Relaxed structures: P63mc AlN(10-10) on R-3c Ga2O3(10-11)

3 cells of AlN(10-10) on 2 of Ga2O3(10-11), with [0001] along [1-210]; the film is strained by +1.0% and +0.3% in the plane and −0.3% along its normal. The learned potential PET-MAD placed the film on the substrate, for up to three pairs of terminations. DFT then relaxed up to 6 Å on each side of the interface, with the rest of the substrate held and the rest of the film rigid, and the same atoms of each slab alone.

The interface (42 Al, 36 Ga, 42 N and 54 O atoms), relaxed in r2SCAN+rVV10:
174
Lattice="4.9855 0 0 0 9.3991 0 0 0 50.4" pbc="T T F"
O 1.039 4.528 6.935
O 3.531 9.228 6.935
Ga 2.547 3.928 7.679
Ga 0.054 8.627 7.679
O 3.785 2.564 7.787
O 1.293 7.264 7.787
Ga 2.792 0.969 8.143
Ga 0.299 5.668 8.143
O 0.962 0.725 8.426
O 3.454 5.424 8.426
O 1.707 3.15 9.242
O 4.2 7.849 9.242
Ga 0.027 2.318 9.341
Ga 2.52 7.018 9.341
O 3.581 0.952 9.906
O 1.088 5.652 9.906
Ga 2.489 4.293 10.489
Ga 4.981 8.993 10.489
O 4.247 3.575 10.681
O 1.755 8.275 10.681
O 0.776 1.322 11.148
O 3.269 6.022 11.148
Ga 2.5 0.604 11.504
Ga 0.008 5.304 11.504
O 1.485 3.942 12.024
O 3.978 8.642 12.024
Ga 0 2.582 12.398
Ga 2.493 7.282 12.398
O 3.249 1.837 12.774
O 0.756 6.537 12.774
O 4.229 4.328 13.213
O 1.736 9.028 13.213
Ga 2.493 3.583 13.588
Ga 0 8.283 13.588
O 0.98 2.238 14.021
O 3.473 6.938 14.021
Ga 2.493 0.894 14.453
Ga 0 5.593 14.453
O 4.229 0.149 14.829
O 1.736 4.848 14.829
O 3.249 2.64 15.268
O 0.756 7.339 15.268
Ga 0 1.895 15.643
Ga 2.493 6.594 15.643
O 1.513 0.55 16.076
O 4.005 5.249 16.076
Ga 2.493 3.905 16.508
Ga 0 8.604 16.508
O 0.756 3.159 16.884
O 3.249 7.859 16.884
O 4.229 0.951 17.323
O 1.736 5.65 17.323
Ga 2.493 0.206 17.698
Ga 0 4.905 17.698
O 3.473 3.561 18.131
O 0.98 8.26 18.131
Ga 0 2.216 18.563
Ga 2.493 6.915 18.563
O 1.736 1.471 18.939
O 4.229 6.17 18.939
O 0.756 3.962 19.378
O 3.249 8.661 19.378
Ga 4.967 7.908 19.701
Ga 2.519 3.249 19.827
O 1.504 6.516 20.147
O 3.991 1.92 20.199
Ga 2.416 0.548 20.553
Ga 0.052 5.195 20.664
O 0.674 9.222 20.886
O 3.369 4.428 21.125
O 4.21 6.896 21.385
O 1.707 2.321 21.533
Ga 2.491 6.247 21.74
Ga 4.945 1.562 21.85
O 3.361 0.162 22.101
O 1.237 4.88 22.32
Ga 4.862 8.237 22.534
O 1.59 7.505 22.776
Ga 2.629 3.478 22.902
O 4.131 2.499 23.329
O 0.559 0.472 23.407
Ga 2.289 9.036 23.561
O 3.856 5.237 23.76
Ga 0.633 4.964 24.106
O 3.867 8.066 24.126
O 1.706 3.569 24.652
Ga 4.332 1.177 24.753
O 2.49 0.742 25.032
O 1.623 6.351 25.043
Ga 3.493 6.528 25.007
N 4.746 0.61 26.549
Al 1.496 3.612 26.522
Al 1.632 0.57 26.598
N 4.635 3.676 26.617
Al 1.313 6.707 26.735
N 4.429 6.738 26.671
N 2.073 8.332 27.414
Al 3.985 8.4 27.405
N 2.175 2.11 27.479
Al 4.07 2.165 27.471
Al 3.953 5.125 27.524
N 2.062 5.164 27.504
Al 1.509 8.362 29.25
N 4.587 8.369 29.215
Al 1.532 2.096 29.257
N 4.618 2.085 29.282
Al 1.495 5.187 29.288
N 4.584 5.217 29.305
N 2.109 0.516 30.137
Al 4.014 0.525 30.143
N 2.09 6.791 30.134
Al 3.998 6.795 30.138
N 2.112 3.642 30.166
Al 4.009 3.645 30.165
Al 1.513 0.52 31.94
N 4.596 0.52 31.944
Al 1.513 3.653 31.94
N 4.596 3.653 31.944
Al 1.513 6.786 31.94
N 4.596 6.786 31.944
N 2.103 2.087 32.824
Al 4.005 2.086 32.828
N 2.103 5.22 32.824
Al 4.005 5.219 32.828
N 2.103 8.353 32.824
Al 4.005 8.352 32.828
Al 1.513 2.087 34.617
N 4.596 2.086 34.621
Al 1.513 5.22 34.617
N 4.596 5.219 34.621
Al 1.513 8.352 34.617
N 4.596 8.352 34.621
N 2.103 0.52 35.501
Al 4.005 0.52 35.505
N 2.103 3.653 35.501
Al 4.005 3.653 35.505
N 2.103 6.786 35.501
Al 4.005 6.786 35.505
Al 1.513 0.52 37.295
N 4.596 0.52 37.298
Al 1.513 3.653 37.295
N 4.596 3.653 37.298
Al 1.513 6.786 37.295
N 4.596 6.786 37.298
N 2.103 2.087 38.179
Al 4.005 2.086 38.182
N 2.103 5.22 38.179
Al 4.005 5.219 38.182
N 2.103 8.353 38.179
Al 4.005 8.352 38.182
Al 1.526 2.086 39.979
N 4.604 2.086 39.979
Al 1.526 5.219 39.979
N 4.604 5.219 39.979
Al 1.526 8.352 39.979
N 4.604 8.352 39.979
N 2.104 0.52 40.846
Al 3.993 0.52 40.815
N 2.104 3.653 40.846
Al 3.993 3.653 40.815
N 2.104 6.786 40.846
Al 3.993 6.786 40.815
Al 1.543 0.519 42.721
N 4.624 0.519 42.666
Al 1.543 3.652 42.721
N 4.624 3.652 42.666
Al 1.543 6.785 42.721
N 4.624 6.785 42.666
Al 3.884 2.086 43.28
Al 3.884 5.219 43.28
Al 3.884 8.352 43.28
N 2.13 2.085 43.468
N 2.13 5.218 43.468
N 2.13 8.351 43.468

The strained slab of P63mc AlN(10-10) alone (42 Al and 42 N atoms), relaxed in r2SCAN+rVV10:
84
Lattice="4.9855 0 0 0 9.3991 0 0 0 30.24" pbc="T T F"
N 4.62 0.525 6.706
N 4.62 3.658 6.706
N 4.62 6.791 6.706
Al 1.387 0.525 6.897
Al 1.387 3.658 6.897
Al 1.387 6.791 6.897
N 2.128 2.092 7.518
Al 4.034 2.092 7.452
N 2.128 5.225 7.518
Al 4.034 5.225 7.452
N 2.128 8.358 7.518
Al 4.034 8.358 7.452
N 4.594 2.092 9.33
N 4.594 5.225 9.33
N 4.594 8.358 9.33
Al 1.498 2.092 9.358
Al 1.498 5.225 9.358
Al 1.498 8.358 9.358
N 2.105 0.525 10.202
Al 4.014 0.525 10.194
N 2.105 3.658 10.202
Al 4.015 3.658 10.194
N 2.105 6.791 10.202
Al 4.014 6.791 10.194
Al 1.508 0.525 11.999
N 4.591 0.525 12.003
Al 1.508 3.658 11.999
N 4.591 3.658 12.003
Al 1.508 6.791 11.999
N 4.591 6.791 12.003
N 2.098 2.092 12.883
Al 4 2.092 12.886
N 2.098 5.225 12.883
Al 4 5.225 12.886
N 2.098 8.358 12.883
Al 4 8.358 12.886
Al 1.508 2.092 14.676
N 4.591 2.092 14.68
Al 1.508 5.225 14.676
N 4.591 5.225 14.68
Al 1.508 8.358 14.676
N 4.591 8.358 14.68
N 2.098 0.526 15.56
Al 4 0.525 15.564
N 2.098 3.659 15.56
Al 4 3.658 15.564
N 2.098 6.792 15.56
Al 4 6.791 15.564
Al 1.508 0.525 17.353
N 4.591 0.525 17.357
Al 1.508 3.658 17.353
N 4.591 3.658 17.357
Al 1.508 6.791 17.353
N 4.591 6.791 17.357
N 2.098 2.092 18.237
Al 4 2.092 18.241
N 2.098 5.225 18.237
Al 4 5.225 18.241
N 2.098 8.358 18.237
Al 4 8.358 18.241
Al 1.522 2.092 20.038
N 4.599 2.091 20.038
Al 1.522 5.225 20.038
N 4.599 5.225 20.038
Al 1.522 8.358 20.038
N 4.599 8.358 20.038
N 2.099 0.525 20.905
Al 3.988 0.525 20.874
N 2.099 3.658 20.905
Al 3.988 3.658 20.874
N 2.099 6.791 20.905
Al 3.988 6.791 20.874
N 4.619 0.524 22.725
N 4.619 3.658 22.725
N 4.619 6.791 22.725
Al 1.538 0.525 22.779
Al 1.538 3.658 22.779
Al 1.538 6.791 22.779
Al 3.879 2.091 23.338
Al 3.879 5.224 23.338
Al 3.879 8.357 23.338
N 2.125 2.091 23.527
N 2.125 5.224 23.527
N 2.125 8.357 23.527
